Relaxed structures: P42/mnm IrO2(110) on P63mc AlN(10-10)

3 cells of IrO2(110) on 4 of AlN(10-10), with [1-10] along [1-210]; the film is strained by +4.9% and −1.9% in the plane and −1.2% along its normal. The learned potential PET-MAD placed the film on the substrate, for up to three pairs of terminations. DFT then relaxed up to 6 Å on each side of the interface, with the rest of the substrate held and the rest of the film rigid, and the same atoms of each slab alone.

The interface (56 Al, 24 Ir, 56 N and 48 O atoms), relaxed in r2SCAN+rVV10:
184
Lattice="6.2031 0 0 0 9.9436 0 0 0 43.2" pbc="T T F"
N 3.1 3.088 6.582
N 6.202 3.088 6.582
N 3.1 8.06 6.582
N 6.202 8.06 6.582
Al 3.099 4.838 6.778
Al 6.2 4.838 6.778
Al 3.099 9.81 6.778
Al 6.2 9.81 6.778
Al 1.55 2.504 7.348
Al 4.652 2.504 7.348
Al 1.55 7.476 7.348
Al 4.652 7.476 7.348
N 1.548 0.605 7.411
N 4.65 0.605 7.411
N 1.548 5.576 7.411
N 4.65 5.576 7.411
N 1.55 3.065 9.221
N 4.651 3.065 9.221
N 1.55 8.037 9.221
N 4.651 8.037 9.221
Al 1.55 4.949 9.257
Al 4.651 4.949 9.257
Al 1.55 9.921 9.257
Al 4.651 9.921 9.257
N 3.1 0.586 10.108
N 6.202 0.586 10.108
Al 3.101 2.49 10.104
Al 6.202 2.49 10.104
N 3.1 5.558 10.108
N 6.202 5.558 10.108
Al 3.101 7.461 10.104
Al 6.202 7.461 10.104
N 0 3.066 11.902
N 3.102 3.066 11.902
Al 0 4.963 11.902
Al 3.102 4.963 11.902
N 0 8.038 11.902
N 3.102 8.038 11.902
Al 0 9.935 11.902
Al 3.102 9.935 11.902
N 1.551 0.58 12.798
N 4.652 0.58 12.798
Al 1.551 2.478 12.798
Al 4.652 2.478 12.798
N 1.551 5.552 12.798
N 4.652 5.552 12.798
Al 1.551 7.449 12.798
Al 4.652 7.449 12.798
N 1.551 3.066 14.588
N 4.652 3.066 14.588
Al 1.551 4.963 14.588
Al 4.652 4.963 14.588
N 1.551 8.038 14.588
N 4.652 8.038 14.588
Al 1.551 9.935 14.588
Al 4.652 9.935 14.588
N 0 0.58 15.483
N 3.102 0.58 15.483
Al 0 2.478 15.483
Al 3.102 2.478 15.483
N 0 5.552 15.483
N 3.102 5.552 15.483
Al 0 7.449 15.483
Al 3.102 7.449 15.483
N 0 3.066 17.274
N 3.102 3.066 17.274
Al 0 4.963 17.274
Al 3.102 4.963 17.274
N 0 8.038 17.274
N 3.102 8.038 17.274
Al 0 9.935 17.274
Al 3.102 9.935 17.274
N 1.551 0.58 18.17
N 4.652 0.58 18.17
Al 1.551 2.478 18.17
Al 4.652 2.478 18.17
N 1.551 5.552 18.17
N 4.652 5.552 18.17
Al 1.551 7.449 18.17
Al 4.652 7.449 18.17
N 4.653 3.056 19.934
Al 4.653 4.955 19.922
Al 4.653 0.006 19.978
N 1.551 3.062 19.973
Al 1.551 4.976 19.997
N 1.551 8.045 19.965
N 4.653 8.066 19.96
Al 1.551 9.943 19.991
Al 3.122 2.475 20.841
Al 6.183 2.475 20.841
N 3.154 5.567 20.81
N 6.151 5.567 20.81
Al 3.11 7.452 20.836
Al 6.195 7.452 20.836
N 3.107 0.581 20.915
N 6.198 0.581 20.915
N 3.19 3.053 22.608
N 6.116 3.053 22.608
Al 3.19 4.955 22.632
Al 6.115 4.955 22.632
Al 3.134 0.017 22.739
Al 6.171 0.017 22.739
N 0.034 8.086 22.659
N 3.069 8.085 22.659
N 1.551 5.394 23.091
Al 1.551 7.18 23.332
Al 1.551 2.759 23.404
Al 4.653 7.508 23.404
N 1.551 0.713 23.538
Al 4.653 2.468 23.628
N 4.653 5.723 23.575
N 4.653 0.523 23.764
O 1.55 0.255 24.952
O 1.551 3.378 25.033
O 1.551 6.825 25.038
Ir 4.653 6.599 25.918
Ir 4.653 0.111 25.962
Ir 4.653 3.377 25.979
O 3.48 4.996 26.029
O 5.826 4.996 26.029
O 3.487 8.377 25.951
O 5.819 8.377 25.951
O 3.483 1.763 26.097
O 5.822 1.763 26.097
Ir 1.551 5.075 26.149
Ir 1.551 1.785 26.222
Ir 1.552 8.399 26.157
O 1.552 0.114 27.316
O 1.552 3.45 27.332
O 1.552 6.75 27.302
O 4.653 0.09 27.998
O 4.653 6.753 27.972
O 4.653 3.42 28.115
Ir 1.552 0.117 29.242
O 0.39 1.775 29.245
O 2.714 1.775 29.245
Ir 4.654 1.775 29.225
O 0.387 5.091 29.243
O 2.717 5.091 29.243
Ir 4.654 5.075 29.222
Ir 1.552 6.753 29.239
O 0.388 8.403 29.222
O 2.715 8.403 29.222
Ir 4.653 8.401 29.19
Ir 1.552 3.44 29.255
O 4.654 0.112 30.399
O 4.654 3.426 30.399
O 4.654 6.741 30.399
O 1.551 0.113 31.18
O 1.551 3.427 31.18
O 1.551 6.742 31.18
Ir 4.65 0.114 32.361
Ir 1.549 1.769 32.36
O 3.486 1.77 32.37
O 5.814 1.771 32.368
Ir 4.65 3.428 32.361
Ir 1.549 5.084 32.36
O 3.486 5.085 32.37
O 5.814 5.085 32.368
Ir 4.65 6.743 32.361
Ir 1.549 8.399 32.36
O 3.486 8.399 32.37
O 5.814 8.4 32.368
O 1.542 0.113 33.521
O 1.542 3.428 33.521
O 1.542 6.742 33.521
O 4.652 0.115 34.298
O 4.652 3.43 34.298
O 4.652 6.744 34.298
Ir 1.549 0.115 35.435
Ir 1.549 3.429 35.435
Ir 1.549 6.744 35.435
O 2.703 1.772 35.543
Ir 4.651 1.772 35.517
O 2.703 5.086 35.543
Ir 4.651 5.087 35.517
O 2.703 8.401 35.543
Ir 4.651 8.401 35.517
O 0.395 1.771 35.555
O 0.395 5.085 35.555
O 0.395 8.4 35.555
O 4.638 0.115 36.627
O 4.638 3.429 36.627
O 4.638 6.744 36.627

The strained slab of P42/mnm IrO2(110) alone (24 Ir and 48 O atoms), relaxed in r2SCAN+rVV10:
72
Lattice="6.2031 0 0 0 9.9436 0 0 0 25.6" pbc="T T F"
O 1.554 0.125 6.955
O 1.554 3.439 6.954
O 1.554 6.754 6.954
Ir 1.555 1.782 8.085
O 3.495 1.782 8.089
O 5.818 1.782 8.089
Ir 1.555 5.097 8.085
O 3.495 5.096 8.089
O 5.818 5.096 8.089
Ir 1.555 8.411 8.085
O 3.495 8.411 8.089
O 5.818 8.411 8.089
Ir 4.657 0.124 8.175
Ir 4.657 3.439 8.175
Ir 4.657 6.753 8.175
O 1.555 0.125 9.277
O 1.555 3.439 9.277
O 1.555 6.754 9.278
O 4.654 0.124 10.08
O 4.654 3.439 10.081
O 4.654 6.753 10.08
Ir 1.555 0.124 11.222
O 0.394 1.781 11.227
O 2.715 1.781 11.228
Ir 4.656 1.781 11.243
Ir 1.555 3.439 11.222
O 0.394 5.096 11.227
O 2.715 5.096 11.228
Ir 4.656 5.096 11.243
Ir 1.555 6.753 11.222
O 0.394 8.411 11.227
O 2.715 8.411 11.228
Ir 4.656 8.41 11.243
O 4.658 0.124 12.409
O 4.658 3.438 12.409
O 4.658 6.753 12.409
O 1.555 0.125 13.19
O 1.555 3.439 13.19
O 1.555 6.754 13.19
Ir 4.655 0.126 14.372
Ir 1.553 1.781 14.37
O 3.491 1.782 14.38
O 5.818 1.782 14.378
Ir 4.655 3.44 14.372
Ir 1.553 5.096 14.37
O 3.491 5.096 14.38
O 5.818 5.097 14.378
Ir 4.655 6.755 14.372
Ir 1.553 8.41 14.37
O 3.491 8.411 14.38
O 5.818 8.411 14.378
O 1.546 0.125 15.531
O 1.546 3.439 15.531
O 1.546 6.754 15.531
O 4.656 0.127 16.308
O 4.656 3.441 16.308
O 4.656 6.756 16.308
Ir 1.553 0.127 17.446
Ir 1.553 3.441 17.446
Ir 1.553 6.756 17.446
Ir 4.656 1.784 17.527
Ir 4.656 5.099 17.527
Ir 4.656 8.413 17.527
O 0.399 1.783 17.565
O 2.707 1.784 17.553
O 0.399 5.097 17.565
O 2.707 5.098 17.553
O 0.399 8.412 17.565
O 2.707 8.413 17.553
O 4.642 0.127 18.637
O 4.642 3.441 18.637
O 4.642 6.756 18.637
